Relaxed surfaces of AlGaBeO4 (Pnma)

Miller indices refer to the conventional cell with roughly a = 9.6 Å, b = 5.6 Å, c = 4.5 Å. A slab's termination, or an adsorbate's site, needn't be the most stable one. Unless it was free, the lattice is the bulk crystal's, which may come from another functional.

A (100) slab (8 Al, 8 Be, 8 Ga and 32 O atoms), relaxed in r2SCAN:
56
Lattice="4.4745 0 0 0 5.57 0 0 0 32.7222" pbc="T T F"
Ga 2.519 1.392 7.53
O 3.353 2.915 7.557
O 3.353 5.44 7.557
Be 2.561 4.177 8.149
O 1.057 4.177 8.434
O 1.026 1.392 8.516
Al 0.029 2.853 9.113
Al 0.029 5.502 9.113
O 3.377 4.177 9.76
O 3.458 1.392 9.899
Be 1.912 1.392 10.135
O 1.123 0.121 10.702
O 1.123 2.664 10.702
Ga 2.197 4.177 11.279
Ga 4.415 1.392 11.797
O 3.359 2.888 12.419
O 3.359 5.467 12.419
O 1.24 4.177 13.131
Be 4.148 4.177 13.084
O 1.098 1.392 13.342
Al 2.216 2.787 13.953
Al 2.216 5.568 13.953
O 3.34 4.177 14.567
Be 0.293 1.392 14.823
O 3.199 1.392 14.772
O 1.077 0.105 15.486
O 1.077 2.68 15.486
Ga 0.02 4.177 16.121
Ga 2.257 1.392 16.601
O 3.314 2.89 17.236
O 3.314 5.465 17.236
Be 2.53 4.177 17.899
O 0.962 4.177 17.951
O 1.103 1.392 18.155
Al 4.454 0.002 18.77
Al 4.454 2.783 18.77
O 3.336 4.177 19.38
Be 1.911 1.392 19.639
O 3.478 1.392 19.591
O 1.122 0.103 20.303
O 1.122 2.682 20.303
Ga 2.178 4.177 20.925
Ga 4.434 1.392 21.443
O 3.36 2.906 22.021
O 3.36 5.449 22.021
Be 4.149 4.177 22.587
O 1.221 4.177 22.823
O 1.14 1.392 22.962
Al 2.266 0.068 23.609
Al 2.266 2.717 23.609
O 3.263 4.177 24.206
O 3.294 1.392 24.289
Be 0.323 1.392 24.574
O 1.116 0.13 25.165
O 1.116 2.655 25.165
Ga 0.282 4.177 25.192

A (201) slab (16 Al, 16 Be, 16 Ga and 64 O atoms), relaxed in r2SCAN with the first 42 atoms held:
112
Lattice="5.57 0 0 0 13.1469 0 0 0 27.0524" pbc="T T F"
Be 1.392 10.041 11.464
Be 4.177 0.677 11.925
O 2.891 12.804 12.047
O 5.464 12.804 12.047
O 2.891 6.198 12.082
O 5.464 6.198 12.082
Ga 4.177 11.181 12.151
Al 0 8.096 12.286
Al 2.785 8.096 12.286
Ga 1.392 5.012 12.421
O 0.106 3.389 12.525
O 2.679 3.389 12.525
O 0.106 9.994 12.49
O 2.679 9.994 12.49
Be 1.392 2.369 12.647
Be 4.177 6.151 13.107
O 4.177 1.215 13.526
O 4.177 7.787 13.527
O 1.392 8.03 13.562
Ga 4.177 3.137 13.733
O 1.392 1.268 13.765
Al 0 0 13.925
Al 2.785 0 13.925
Ga 1.392 10.01 14.116
O 4.177 11.879 14.085
O 4.177 5.117 14.287
O 1.392 5.359 14.323
O 1.392 11.932 14.324
Be 1.392 6.995 14.742
Be 4.177 10.778 15.203
O 2.891 9.758 15.325
O 5.464 9.758 15.325
O 2.891 3.152 15.359
O 5.464 3.152 15.359
Ga 4.177 8.135 15.429
Al 0 5.051 15.564
Al 2.785 5.051 15.564
Ga 1.392 1.966 15.699
O 0.106 0.343 15.803
O 2.679 0.343 15.803
O 0.106 6.949 15.768
O 2.679 6.949 15.768
O 4.177 7.32 6.945
O 1.392 1.187 6.951
O 1.392 7.191 7.186
O 4.177 4.909 7.474
Al 2.816 6.123 7.465
Al 5.538 6.123 7.465
Ga 4.177 9.077 7.475
O 4.177 10.935 7.62
Ga 1.392 2.769 7.727
O 1.392 4.739 7.674
O 1.392 11.476 7.736
Be 1.392 13.099 7.881
Be 4.177 3.777 8.59
O 2.951 2.71 8.788
O 5.404 2.71 8.788
O 2.86 9.165 8.861
O 5.495 9.165 8.861
Al 0.019 11.158 8.855
Al 2.766 11.158 8.855
Ga 4.177 1.071 9.049
Ga 1.392 7.996 9.138
O 0.062 13.062 9.12
O 2.723 13.062 9.12
O 0.113 6.372 9.287
O 2.672 6.372 9.287
Be 1.392 5.356 9.36
Be 4.177 9.254 9.916
O 4.177 10.848 10.208
O 4.177 4.267 10.267
O 1.392 11.091 10.268
O 1.392 4.289 10.482
Ga 4.177 6.167 10.501
Al 2.791 3.058 10.665
Al 5.564 3.058 10.665
Ga 1.392 13.009 10.768
O 4.177 1.798 10.856
O 1.392 1.821 11.027
O 4.177 8.156 11.024
O 1.392 8.388 11.052
Be 1.392 12.456 15.879
Be 4.177 3.126 16.343
O 4.177 4.722 16.753
O 4.177 11.332 16.81
O 1.392 4.962 16.858
Ga 4.177 0.071 16.951
O 1.392 11.362 16.961
Al 2.804 10.084 17.247
Al 5.551 10.084 17.247
O 4.177 2.001 17.446
O 4.177 8.831 17.393
Ga 1.392 6.915 17.51
O 1.392 2.218 17.727
O 1.392 8.868 17.658
Be 1.392 4.11 18.214
Be 4.177 7.551 18.293
Ga 4.177 5.126 18.63
O 2.944 6.683 18.585
O 5.411 6.683 18.585
O 2.827 0.141 18.786
O 5.528 0.141 18.786
Al 2.891 2.137 18.753
Al 5.464 2.137 18.753
Ga 1.392 12.005 18.797
O 0.032 3.9 18.996
O 2.753 3.9 18.996
Be 1.392 9.636 19.091
O 0.147 10.521 19.071
O 2.638 10.521 19.071
Be 4.177 0.279 19.58
O 4.177 1.752 20.001

A (111) slab (16 Al, 16 Be, 16 Ga and 64 O atoms), relaxed in r2SCAN with the first 44 atoms held:
112
Lattice="7.1447 0 0 2.8023 10.2432 0 0 0 27.7367" pbc="T T F"
Be 7.265 9.05 11.384
O 4.206 6.291 11.892
O 6.511 1.112 12.051
O 5.272 3.72 12.092
O 3.187 9.068 12.06
Ga 4.682 1.752 12.16
Ga 6.035 6.853 12.217
Ga 1.11 2.203 12.324
Al 3.572 4.528 12.27
Al 4.973 9.649 12.27
O 1.873 5.335 12.448
Ga 2.463 7.304 12.38
O 7.778 7.943 12.49
O 6.76 10.231 12.481
O 2.939 2.764 12.649
Be 7.024 0.006 13.157
O 5.445 8.321 13.53
O 1.373 0.563 13.566
Be 8.035 4.962 13.613
O 7.53 3.352 13.699
O 6.541 5.652 13.656
Al 5.744 3.934 13.91
Al 7.145 9.055 13.91
O 3.957 4.515 14.121
O 4.946 2.215 14.165
Be 3.452 2.906 14.207
O 2.969 7.304 14.254
O 8.844 9.79 14.291
Be 4.463 7.862 14.664
O 1.403 5.104 15.171
O 7.529 7.88 15.34
O 6.511 10.167 15.331
Ga 1.88 0.564 15.44
O 2.47 2.532 15.372
Ga 3.233 5.665 15.497
Ga 5.452 1.015 15.604
Al 7.915 3.34 15.55
Al 9.316 8.461 15.55
O 6.215 4.147 15.728
Ga 6.805 6.116 15.66
O 4.976 6.755 15.77
O 3.958 9.043 15.76
O 7.281 1.576 15.929
Be 7.024 9.061 16.437
O 1.255 0.485 6.893
Al 2.648 1.136 7.571
O 4.29 1.911 7.691
O 8.672 9.561 7.714
Be 3.048 10.056 7.811
O 6.976 7.427 8.625
Al 5.045 0.566 8.786
O 7.928 4.809 8.785
O 6.023 10.166 8.818
O 2.144 2.31 8.882
Ga 8.675 8.142 8.982
Ga 7.508 2.959 9.093
Al 6.369 5.775 9.057
O 4.721 6.526 9.11
O 6.727 1.266 9.186
Ga 3.968 3.198 9.183
Ga 5.308 8.371 9.18
O 3.523 9.114 9.151
O 5.679 3.963 9.349
Be 2.734 1.093 9.941
Be 3.708 6.153 10.225
O 4.187 1.685 10.316
O 2.196 6.83 10.251
O 8.257 9.534 10.265
O 3.189 4.527 10.356
Al 1.406 5.136 10.547
Al 0.009 0.01 10.565
O 6.759 5.701 10.874
O 1.696 0.723 11.019
O 7.731 3.428 10.953
Be 6.243 4.136 10.958
O 5.785 8.479 11.014
O 2.647 7.116 16.84
O 8.513 9.631 16.842
Be 5.26 3.748 16.899
O 3.754 4.433 16.865
O 4.739 2.179 17.006
Al 2.959 2.694 17.173
Al 4.329 7.898 17.18
O 1.179 3.311 17.358
O 2.153 1.02 17.471
Be 0.65 1.694 17.46
O 6.003 8.608 17.504
O 7.253 6.111 17.688
Be 8.826 6.721 18.111
O 5.72 3.991 18.489
O 6.792 1.372 18.575
O 3.695 8.966 18.613
Ga 7.678 4.438 18.72
Ga 3.902 4.964 18.697
O 4.733 6.667 18.756
Al 6.587 7.51 18.796
Ga 9.012 9.61 18.789
Al 5.124 2.217 18.915
O 3.41 3.03 19.042
O 2.166 5.49 18.995
O 8.284 7.909 19.02
Ga 5.43 10.152 19.055
O 4.439 0.451 19.262
Be 4.364 7.967 19.616
Be 2.247 2.594 19.986
O 5.707 8.486 20.081
O 8.032 3.293 20.164
O 1.919 1.121 20.315
Al 7.29 1.564 20.355
Be 5.201 0.64 20.664
O 5.568 2.142 20.704
O 9.331 10.129 20.666

A (121) slab (20 Al, 20 Be, 20 Ga and 80 O atoms), relaxed in r2SCAN:
140
Lattice="10.5409 0 0 3.7988 9.9169 0 0 0 25.6414" pbc="T T F"
O 4.224 3.576 6.86
O 9.851 1.372 7.312
O 7.109 0.362 7.394
O 4.367 1.033 7.473
Be 3.63 2.43 7.708
O 11.622 7.303 7.764
O 6.529 7.73 7.761
Be 8.522 0.906 7.923
O 9.011 8.131 7.947
Ga 7.588 9.295 7.936
Ga 5.261 4.441 8.005
Be 11.016 5.922 8.088
O 3.748 8.24 8.169
Al 5.994 1.476 8.255
Al 11.12 1.757 8.33
Al 2.7 6.749 8.331
Al 7.966 6.706 8.287
O 7.077 5.026 8.446
O 12.287 5.111 8.411
Be 5.119 7.551 8.507
O 9.532 5.596 8.552
O 4.423 5.959 8.63
Ga 10.745 8.75 8.556
O 2.31 2.223 8.691
O 7.77 2.218 8.881
Ga 8.737 3.787 8.963
O 5.228 2.935 9.137
O 10.462 3.103 9.365
O 12.319 9.757 9.457
O 6.017 0.443 9.748
O 7.159 9.652 9.73
O 0.632 0.694 9.816
Ga 3.43 8.949 9.948
Ga 1.657 4.052 9.95
O 7.804 6.817 10.121
Be 7.108 5.329 10.185
O 13.189 7.035 10.162
O 5.169 7.734 10.229
O 10.515 7.684 10.375
Be 4.713 0.231 10.542
Al 2.341 1.133 10.451
Al 7.611 1.096 10.474
Al 4.237 6.134 10.524
Be 10.523 2.033 10.645
Al 9.494 6.132 10.557
O 8.436 4.518 10.702
O 3.345 4.424 10.792
Be 11.84 6.911 10.914
Ga 5.028 3.197 11.015
O 5.788 5.137 10.957
O 11.156 5.352 10.961
Ga 6.784 8.197 11.107
O 4.001 1.586 11.227
O 1.373 2.514 11.329
O 9.166 1.781 11.366
O 6.71 2.434 11.577
O 8.499 9.149 11.826
O 13.892 9.131 11.935
O 6.022 9.863 11.983
O 7.39 0.089 12.112
Ga 8.349 3.391 12.345
Ga 10.189 8.373 12.323
Be 3.338 4.707 12.418
O 4.018 6.254 12.394
O 9.388 6.485 12.4
O 11.865 7.183 12.541
O 6.712 7.132 12.712
Al 3.799 0.564 12.821
Al 9.069 0.564 12.821
Al 5.698 5.522 12.821
Al 10.969 5.522 12.821
Be 4.683 9.625 12.766
Be 6.713 1.42 12.876
O 4.684 3.912 12.929
O 10.073 3.862 13.101
O 2.009 4.559 13.241
O 7.379 4.791 13.248
Be 8.059 6.337 13.223
Ga 1.207 2.671 13.318
Ga 3.048 7.653 13.297
O 10.749 1.039 13.53
O 5.375 1.181 13.659
O 8.046 1.913 13.706
O 2.897 1.896 13.816
O 4.686 8.611 14.064
O 10.024 8.53 14.313
O 12.771 9.264 14.275
O 7.395 9.458 14.414
Ga 4.612 2.847 14.534
Ga 6.369 7.848 14.627
Be 10.098 4.133 14.728
O 10.782 5.692 14.68
O 5.608 5.907 14.684
O 8.052 6.621 14.85
O 2.961 6.527 14.939
Be 11.414 9.012 14.997
Be 2.885 0.896 15.1
Al 1.903 4.913 15.085
Al 7.16 4.91 15.117
Al 10.527 0.031 15.167
Al 9.056 9.912 15.191
O 11.422 3.36 15.266
O 6.228 3.31 15.413
O 8.748 4.009 15.479
O 3.592 4.228 15.52
Be 4.289 5.715 15.456
Ga 7.967 2.095 15.693
Ga 9.739 6.992 15.691
O 6.966 0.433 15.826
O 1.581 0.684 15.893
O 4.237 1.393 15.911
O 9.618 1.287 16.184
O 11.475 7.941 16.276
O 6.168 8.109 16.504
Ga 13.201 7.257 16.678
O 3.626 8.826 16.761
O 6.973 5.086 17.012
O 9.087 8.821 16.95
Ga 11.192 2.295 17.086
Be 6.277 3.493 17.135
O 12.405 5.448 17.09
O 9.65 5.934 17.23
O 4.319 6.019 17.196
Al 8.697 4.295 17.31
Al 10.817 9.287 17.311
Al 3.43 4.339 17.354
Al 5.402 9.569 17.386
O 7.649 2.804 17.472
Be 10.922 5.122 17.554
Ga 6.135 6.603 17.637
Be 9.616 0.221 17.718
Ga 3.808 1.749 17.706
O 2.385 2.913 17.695
O 4.867 3.314 17.881
O 10.315 3.742 17.877
Be 7.766 8.614 17.933
O 3.231 0.094 18.168
O 0.488 0.766 18.248
O 12.087 9.673 18.33
O 7.172 7.469 18.782
